Relaxed surfaces of Cs2In2Sb2As (P21/c)

Miller indices refer to the conventional cell with roughly a = 15.5 Å, b = 7.4 Å, c = 17.9 Å, beta = 90.8°. A slab's termination, or an adsorbate's site, needn't be the most stable one. Unless it was free, the lattice is the bulk crystal's, which may come from another functional.

A (21-1) slab (16 As, 32 Cs, 32 In and 32 Sb atoms), relaxed in r2SCAN+rVV10 with the first 56 atoms held:
112
Lattice="19.3159 0 0 5.8844 20.6378 0 0 0 30.2241" pbc="T T F"
Sb 9.505 19.148 12.657
In 15.77 7.653 12.843
Sb 3.738 9.017 12.849
As 8.052 10.524 12.859
As 5.38 18.066 13.058
Sb 18.068 14.116 13.337
As 9.949 0.8 13.36
Cs 9.714 7.428 13.42
In 3.122 2.458 13.523
Cs 16.23 3.086 13.537
In 6.631 12.729 13.497
In 16.386 18.703 13.589
Cs 19.561 7.729 13.766
In 5.242 6.791 13.886
Cs 11.319 11.816 13.863
Cs 6.809 3.461 13.969
Sb 8.746 14.649 13.951
As 0.695 1.441 14.098
In 17.333 11.429 14.102
In 7.748 17.363 14.148
Sb 12.482 4.529 14.177
Sb 20.03 20.524 14.241
Cs 21.249 12.247 14.359
Sb 4.666 0.294 14.631
In 12.008 1.75 14.743
Sb 3.145 5.038 14.763
Cs 14.158 14.912 14.766
Cs 20.602 16.87 14.825
Cs 4.847 15.462 15.399
Sb 16.419 6.657 15.461
In 7.556 9.945 15.481
Cs 11.29 17.42 15.458
Sb 14.898 11.4 15.593
Cs 23.516 20.085 15.865
Sb 7.082 7.165 16.047
Sb 5.419 11.808 15.983
In 2.231 0.266 16.122
As 18.869 10.253 16.126
In 17.701 14.97 16.076
In 14.322 4.904 16.338
Cs 12.755 8.233 16.255
Sb 16.703 17.683 16.273
Cs 14.13 20.516 16.361
Cs 19.319 3.966 16.458
In 9.062 13.63 16.635
Cs 3.334 8.609 16.687
In 16.442 9.237 16.701
In 18.817 19.603 16.727
Cs 9.85 4.266 16.804
As 9.615 10.895 16.865
Sb 7.381 18.216 16.887
As 20.068 14.266 17.166
As 11.512 1.17 17.365
Sb 15.826 2.678 17.375
In 3.794 4.041 17.381
Sb 15.944 13.184 17.567
Sb 15.43 9.711 8.158
Cs 11.907 10.384 8.84
Cs 18.521 7.786 9.216
In 14.705 7.415 9.494
Cs 17.87 12.462 9.726
Sb 13.662 2.256 10.136
Sb 12.06 6.945 10.417
Cs 8.421 13.097 10.438
Sb 4.16 2.577 10.843
Cs 9.881 3.823 10.847
Sb 2.569 7.371 10.847
In 15.006 10.557 10.905
Sb 13.893 13.185 10.915
In 4.425 5.314 10.962
As 16.091 5.712 11.013
Cs 22.253 19.923 10.995
Cs 11.604 16.162 11.118
Cs 19.921 4.017 11.269
Cs 12.895 20.486 11.397
In 13.602 4.719 11.503
As 6.816 6.284 11.646
In 12.075 0.683 11.69
In 15.776 15.048 11.805
In 6.333 8.859 11.878
As 17.299 9.785 12.06
As 14.668 17.373 12.13
Sb 13.126 8.779 12.336
Sb 18.929 18.729 12.289
In 6.878 20.043 12.639
In 18.564 12.296 17.569
Sb 6.425 2.935 17.811
Sb 6.535 13.612 17.934
As 10.845 14.974 18.019
As 2.304 1.895 18.171
In 13.223 2.833 18.326
In 9.669 17.263 18.387
In 7.466 11.013 18.527
As 12.755 5.416 18.557
In 5.965 6.938 18.729
Cs 12.537 11.918 18.876
Cs 18.968 7.698 19.011
As 3.457 5.979 19.21
In 4.686 1.109 19.293
In 15.139 6.383 19.258
Cs 22.537 12.456 19.272
Cs 14.114 16.416 19.257
Sb 11.504 19.083 19.315
Sb 17.006 4.343 19.356
Sb 15.387 9.125 19.366
Cs 9.661 7.853 19.482
Sb 7.504 4.706 19.765
Sb 5.866 9.428 20.056
Cs 7.669 19.83 20.518
In 4.893 4.258 20.701
Cs 20.369 3.867 21.01
Sb 4.186 1.953 21.997

A (21-1) slab (16 As, 32 Cs, 32 In and 32 Sb atoms), relaxed in r2SCAN+rVV10 with the first 56 atoms held:
112
Lattice="19.3159 0 0 5.8844 20.6378 0 0 0 30.2241" pbc="T T F"
Sb 9.505 19.148 12.657
In 15.77 7.653 12.843
Sb 3.738 9.017 12.849
As 8.052 10.524 12.859
As 5.38 18.066 13.058
Sb 18.068 14.116 13.337
As 9.949 0.8 13.36
Cs 9.714 7.428 13.42
In 3.122 2.458 13.523
Cs 16.23 3.086 13.537
In 6.631 12.729 13.497
In 16.386 18.703 13.589
Cs 19.561 7.729 13.766
In 5.242 6.791 13.886
Cs 11.319 11.816 13.863
Cs 6.809 3.461 13.969
Sb 8.746 14.649 13.951
As 0.695 1.441 14.098
In 17.333 11.429 14.102
In 7.748 17.363 14.148
Sb 12.482 4.529 14.177
Sb 20.03 20.524 14.241
Cs 21.249 12.247 14.359
Sb 4.666 0.294 14.631
In 12.008 1.75 14.743
Sb 3.145 5.038 14.763
Cs 14.158 14.912 14.766
Cs 20.602 16.87 14.825
Cs 4.847 15.462 15.399
Sb 16.419 6.657 15.461
In 7.556 9.945 15.481
Cs 11.29 17.42 15.458
Sb 14.898 11.4 15.593
Cs 23.516 20.085 15.865
Sb 7.082 7.165 16.047
Sb 5.419 11.808 15.983
In 2.231 0.266 16.122
As 18.869 10.253 16.126
In 17.701 14.97 16.076
In 14.322 4.904 16.338
Cs 12.755 8.233 16.255
Sb 16.703 17.683 16.273
Cs 14.13 20.516 16.361
Cs 19.319 3.966 16.458
In 9.062 13.63 16.635
Cs 3.334 8.609 16.687
In 16.442 9.237 16.701
In 18.817 19.603 16.727
Cs 9.85 4.266 16.804
As 9.615 10.895 16.865
Sb 7.381 18.216 16.887
As 20.068 14.266 17.166
As 11.512 1.17 17.365
Sb 15.826 2.678 17.375
In 3.794 4.041 17.381
Sb 15.944 13.184 17.567
Sb 15.414 9.712 8.16
Cs 11.888 10.389 8.866
Cs 18.512 7.797 9.214
In 14.699 7.413 9.495
Cs 17.856 12.466 9.731
Sb 13.641 2.26 10.114
Sb 12.059 6.94 10.422
Cs 8.292 13.12 10.415
Sb 4.163 2.572 10.845
Cs 9.881 3.814 10.826
Sb 2.563 7.369 10.851
In 15.003 10.551 10.912
Sb 13.895 13.178 10.924
In 4.421 5.313 10.966
As 16.09 5.712 11.014
Cs 22.236 19.938 10.99
Cs 11.594 16.137 11.131
Cs 19.913 4.014 11.271
Cs 12.904 20.472 11.4
In 13.601 4.712 11.501
As 6.81 6.281 11.644
In 12.077 0.681 11.688
In 15.775 15.048 11.804
In 6.335 8.861 11.878
As 17.3 9.781 12.064
As 14.666 17.37 12.127
Sb 13.123 8.773 12.345
Sb 18.927 18.729 12.285
In 6.878 20.041 12.639
In 18.566 12.297 17.573
Sb 6.429 2.942 17.815
Sb 6.537 13.611 17.937
As 10.838 14.971 18.042
As 2.304 1.898 18.17
In 13.22 2.831 18.326
In 9.658 17.254 18.39
In 7.467 11.012 18.533
As 12.759 5.418 18.559
In 5.97 6.95 18.735
Cs 12.538 11.917 18.87
Cs 18.977 7.706 19.007
As 3.459 5.981 19.205
Cs 14.127 16.423 19.247
In 4.685 1.117 19.29
In 15.138 6.389 19.254
Cs 22.55 12.439 19.274
Sb 11.503 19.094 19.285
Sb 17.005 4.345 19.354
Sb 15.393 9.131 19.367
Cs 9.665 7.862 19.515
Sb 7.505 4.717 19.769
Sb 5.896 9.427 20.09
Cs 7.662 19.835 20.504
In 4.895 4.262 20.698
Cs 20.372 3.874 21.012
Sb 4.181 1.955 21.995

A (10-2) slab (16 As, 32 Cs, 32 In and 32 Sb atoms), relaxed in r2SCAN+rVV10:
112
Lattice="7.378 0 0 0 35.6472 0 0 0 30.465" pbc="T T F"
Sb 2.485 9.261 8.087
Sb 5.35 9.256 8.104
Sb 1.204 27.084 8.087
Sb 5.717 27.08 8.104
Cs 4.013 5.824 8.489
Cs 7.054 23.648 8.489
Cs 6.964 2.333 8.641
Cs 4.102 20.157 8.641
Sb 0.515 13.745 8.757
Sb 3.174 31.568 8.757
In 5.886 11.87 8.946
In 5.181 29.693 8.946
Cs 3.942 15.015 8.971
Cs 7.125 32.838 8.971
In 1.926 11.425 9.88
In 1.763 29.249 9.88
Sb 0.416 5.497 10.181
Cs 0.241 17.397 10.236
Sb 3.273 23.321 10.181
Cs 3.448 35.221 10.236
In 1.842 8.02 10.621
In 1.847 25.843 10.621
As 4.246 2.972 10.733
As 6.821 20.796 10.733
In 5.49 9.535 11
As 4.219 12.131 11.046
In 5.576 27.359 11
As 6.848 29.954 11.046
In 1.781 3.395 11.615
In 1.908 21.218 11.615
As 0.499 0.849 11.664
As 3.19 18.673 11.664
In 5.515 5.081 11.875
As 0.58 10.04 11.886
In 5.552 22.905 11.875
As 3.109 27.864 11.886
Sb 4.066 7.515 12.427
Sb 7 25.338 12.427
Cs 7.158 13.401 12.525
Cs 3.909 31.225 12.525
In 5.553 1.631 12.728
In 5.514 19.454 12.728
Cs 3.41 15.345 13.413
Cs 0.279 33.169 13.413
Sb 6.98 17.251 13.87
Sb 4.087 35.075 13.87
Cs 0.423 7.21 13.983
Cs 3.266 25.034 13.983
In 1.652 0.899 14.125
In 2.037 18.722 14.125
Cs 3.318 10.841 14.198
Cs 0.371 28.665 14.198
Sb 1.692 3.752 14.431
Sb 6.208 3.836 14.431
Sb 1.997 21.576 14.431
Sb 4.859 21.659 14.431
Sb 1.17 13.505 16.034
Sb 5.686 13.589 16.034
Sb 2.519 31.329 16.034
Sb 5.381 31.412 16.034
Cs 4.06 6.5 16.267
In 5.726 16.442 16.34
Cs 7.006 24.324 16.267
In 5.341 34.266 16.34
Cs 6.955 10.131 16.482
Cs 4.112 27.955 16.482
Sb 0.398 0.09 16.595
Sb 3.291 17.913 16.595
Cs 3.968 1.996 17.052
Cs 7.099 19.819 17.052
In 1.825 15.71 17.737
In 1.864 33.534 17.737
Cs 0.22 3.94 17.94
Cs 3.469 21.764 17.94
Sb 3.311 9.827 18.038
Sb 0.378 27.65 18.038
As 6.798 7.301 18.579
In 1.863 12.26 18.59
As 4.269 25.125 18.579
In 1.826 30.084 18.59
As 6.879 16.492 18.801
As 4.188 34.316 18.801
In 5.596 13.947 18.85
In 5.47 31.77 18.85
As 3.159 5.21 19.419
As 0.53 23.034 19.419
In 1.887 7.806 19.465
In 1.801 25.629 19.465
As 3.132 14.369 19.732
As 0.557 32.192 19.732
In 5.536 9.322 19.844
In 5.531 27.145 19.844
Cs 3.93 17.768 20.229
Cs 7.137 35.591 20.229
Sb 6.962 11.844 20.284
Sb 4.105 29.668 20.284
In 5.452 5.916 20.585
In 5.615 23.74 20.585
Cs 3.436 2.326 21.494
In 1.492 5.471 21.52
Cs 0.253 20.15 21.494
In 2.197 23.295 21.52
Sb 6.863 3.597 21.708
Sb 4.204 21.42 21.708
Cs 0.414 15.008 21.824
Cs 3.275 32.831 21.824
Cs 3.365 11.517 21.976
Cs 0.324 29.341 21.976
Sb 2.028 8.085 22.361
Sb 4.893 8.08 22.378
Sb 1.661 25.909 22.361
Sb 6.174 25.904 22.378

A (101) slab (8 As, 16 Cs, 16 In and 16 Sb atoms), relaxed in r2SCAN+rVV10:
56
Lattice="7.378 0 0 0 23.897 0 0 0 30.3823" pbc="T T F"
Cs 7.271 20.156 8.064
Sb 0.679 16.561 8.728
Cs 0.405 4.703 9.039
As 4.239 19.282 9.755
In 5.782 17.21 10.125
Cs 3.355 22.537 10.501
In 1.957 18.213 10.679
Sb 2.687 2.271 10.903
Sb 4.81 6.68 11.247
In 4.883 3.82 11.355
Sb 1.993 6.948 11.459
Cs 0.509 14.229 11.628
As 0.64 20.436 11.616
In 5.548 19.678 12.204
Cs 6.86 9.617 12.56
In 1.733 4.33 12.674
Sb 5.407 16.872 12.988
As 6.701 3.363 13.224
Sb 2.591 16.972 13.197
Cs 0.349 23.398 13.673
Cs 3.918 13.417 13.819
In 5.415 5.707 13.947
In 1.889 19.726 13.9
Sb 4.17 21.423 13.991
In 1.974 7.289 14.328
Cs 3.953 1.442 14.459
Sb 3.211 9.85 14.575
As 3.099 4.945 15.024
As 6.788 12.185 15.358
Sb 6.9 7.28 15.807
Cs 0.264 15.687 15.924
In 5.663 9.841 16.054
In 1.726 11.422 16.435
Sb 0.481 19.603 16.392
In 5.578 21.3 16.482
Cs 0.229 3.713 16.563
Cs 4.038 17.628 16.71
Sb 6.28 0.157 17.185
As 3.012 13.766 17.158
Sb 1.718 0.257 17.395
In 5.422 12.8 17.709
Cs 3.171 7.512 17.822
In 1.859 21.348 18.178
Cs 4.198 2.9 18.754
As 4.329 20.59 18.766
Sb 5.682 10.181 18.924
In 1.194 13.309 19.028
Sb 1.121 10.449 19.135
Sb 6.376 14.858 19.48
In 5.646 22.813 19.703
Cs 7.044 18.489 19.882
In 2.093 23.816 20.257
As 0.55 21.744 20.627
Cs 4.094 12.426 21.344
Sb 4.367 0.568 21.655
Cs 3.582 20.87 22.319

A (101) slab (16 As, 32 Cs, 32 In and 32 Sb atoms), relaxed in r2SCAN+rVV10:
112
Lattice="7.378 0 0 0 23.897 0 0 0 42.0208" pbc="T T F"
Cs 7.218 20.152 8.068
Sb 0.64 16.561 8.73
Cs 0.43 4.814 8.972
As 4.188 19.272 9.766
In 5.74 17.202 10.118
Cs 3.3 22.541 10.498
In 1.903 18.21 10.69
Sb 2.725 2.339 10.786
Sb 4.838 6.763 11.221
In 4.91 3.899 11.277
Sb 2.017 7.024 11.425
Cs 0.516 14.204 11.625
As 0.585 20.428 11.633
In 5.493 19.658 12.211
In 1.757 4.379 12.581
Cs 6.887 9.695 12.605
Sb 5.369 16.83 12.971
As 6.728 3.414 13.14
Sb 2.537 16.966 13.202
Cs 0.289 23.466 13.59
In 5.449 5.743 13.905
In 1.805 19.74 13.931
Sb 4.129 21.412 13.99
Cs 3.926 13.479 14.105
In 2.022 7.329 14.297
Cs 3.965 1.479 14.353
Sb 3.248 9.89 14.577
As 3.116 4.955 14.932
As 6.848 12.23 15.536
Sb 6.941 7.308 15.781
In 5.675 9.871 16.087
Cs 0.351 15.637 16.101
Cs 4.193 18.004 16.353
Cs 0.249 3.69 16.527
In 1.785 11.394 16.533
Sb 0.457 19.604 16.47
In 5.592 21.399 16.471
Sb 1.723 0.192 17.204
Sb 6.26 0.226 17.153
As 3.075 13.617 17.477
Cs 3.377 7.279 17.74
In 5.559 12.825 17.961
In 1.843 21.435 18.231
Cs 4.014 3.103 18.506
As 4.315 20.64 18.739
Sb 1.127 10.143 19.037
Sb 5.649 10.15 18.957
Sb 6.938 14.645 19.732
Cs 3.237 16.317 19.748
In 5.602 22.866 19.665
Cs 7.136 6.71 19.837
In 1.839 12.874 19.76
In 1.681 0.516 20.077
Cs 7.028 18.621 20.068
Sb 0.43 3.08 20.438
As 0.548 22.034 20.642
As 4.237 5.456 21.379
Sb 4.118 0.514 21.583
In 5.37 3.077 21.944
Cs 3.339 8.869 21.952
Cs 3.447 20.781 22.184
Cs 6.926 11.174 22.273
Sb 3.249 12.846 22.289
In 5.528 14.616 22.26
In 1.913 4.624 22.356
Sb 4.816 17.347 22.984
Sb 1.96 17.34 23.064
As 0.626 6.85 23.281
Cs 0.325 0.491 23.515
In 5.532 6.055 23.79
In 1.87 14.665 24.06
Cs 7.066 20.211 24.281
As 6.764 13.873 24.544
Sb 5.412 3.401 24.816
Sb 2.571 3.367 24.868
In 1.903 6.092 25.549
In 5.474 16.096 25.487
Cs 3.938 23.8 25.493
Sb 4.146 7.886 25.551
Cs 0.504 9.486 25.668
Cs 4.04 11.853 25.92
In 1.986 17.62 25.934
Sb 3.252 20.182 26.24
As 3.159 15.26 26.485
As 6.805 22.535 27.089
Sb 6.937 17.601 27.444
Cs 0.276 2.114 27.667
In 5.711 20.161 27.723
Cs 0.238 14.012 27.916
Sb 0.44 6.078 28.031
In 5.494 7.75 28.09
In 1.76 21.748 28.116
Cs 3.978 4.025 28.431
Sb 6.226 10.524 28.818
As 3.039 0.18 28.881
Sb 1.68 10.661 29.05
Cs 3.198 17.796 29.416
In 5.446 23.111 29.44
In 1.804 7.832 29.81
As 4.274 7.062 30.388
Cs 4.205 13.286 30.395
Sb 5.706 20.466 30.595
In 1.221 23.591 30.743
Sb 1.15 20.727 30.8
Sb 6.414 1.254 31.234
In 5.592 9.28 31.33
Cs 6.989 4.95 31.523
In 2.051 10.288 31.903
As 0.499 8.218 32.255
Cs 4.119 22.676 33.049
Sb 4.329 10.929 33.291
Cs 3.529 7.338 33.953
